Relaxed surfaces of HgCd3Se4 (P-4m2)

Miller indices refer to the conventional cell with roughly a = 4.3 Å, c = 12.2 Å. A slab's termination, or an adsorbate's site, needn't be the most stable one. Unless it was free, the lattice is the bulk crystal's, which may come from another functional.

A (100) slab (9 Cd, 3 Hg and 12 Se atoms), relaxed in PBEsol with the first 8 atoms held:
24
Lattice="4.3117 0 0 0 12.1767 0 0 0 25.1594" pbc="T T F"
Hg 0 0 11.502
Se 2.156 1.546 11.502
Cd 0 6.088 11.502
Se 2.156 7.603 11.502
Cd 2.156 3.058 13.658
Se 0 4.573 13.658
Cd 2.156 9.118 13.658
Se 0 10.63 13.658
Se 2.156 1.62 7.021
Se 2.156 7.692 7.009
Hg 0 0.405 7.746
Cd 0 6.489 7.722
Cd 2.156 9.041 9.248
Cd 2.156 2.981 9.259
Se 0 4.512 9.387
Se 0 10.567 9.387
Se 2.156 1.46 15.755
Se 2.156 7.552 15.779
Cd 0 6.015 15.905
Hg 0 12.056 15.946
Cd 2.156 3.437 17.416
Cd 2.156 9.515 17.455
Se 0 4.648 18.131
Se 0 10.716 18.197

A (114) slab (15 Cd, 5 Hg and 20 Se atoms), relaxed in PBEsol:
40
Lattice="6.0977 0 0 0 17.2337 0 0 0 23.031" pbc="T T F"
Se 4.596 6.431 6.966
Se 4.533 10.791 7.027
Se 4.544 2.141 7.05
Se 4.534 15.074 7.051
Cd 5.787 4.279 7.748
Hg 5.75 8.626 7.709
Cd 5.762 12.931 7.755
Cd 5.752 17.222 7.761
Hg 3.247 6.455 9.201
Cd 3.175 2.134 9.279
Cd 3.181 10.754 9.27
Cd 3.188 15.066 9.293
Se 1.669 4.298 9.392
Se 1.654 8.6 9.375
Se 1.652 12.912 9.396
Se 1.646 17.213 9.403
Se 4.632 2.111 11.517
Hg 0.065 4.289 11.516
Se 4.632 6.466 11.514
Cd 0.099 8.599 11.495
Se 4.645 10.751 11.503
Cd 0.087 12.905 11.516
Se 4.645 15.06 11.528
Cd 0.099 17.212 11.536
Se 1.669 4.279 13.639
Se 1.646 8.598 13.628
Se 1.652 12.899 13.635
Cd 3.188 10.745 13.738
Se 1.654 17.211 13.656
Hg 3.247 2.123 13.83
Cd 3.175 6.443 13.752
Cd 3.181 15.057 13.761
Cd 5.787 4.298 15.283
Cd 5.752 8.589 15.27
Cd 5.762 12.88 15.276
Hg 5.75 17.184 15.322
Se 4.544 6.436 15.981
Se 4.534 10.737 15.98
Se 4.533 15.02 16.004
Se 4.596 2.146 16.065
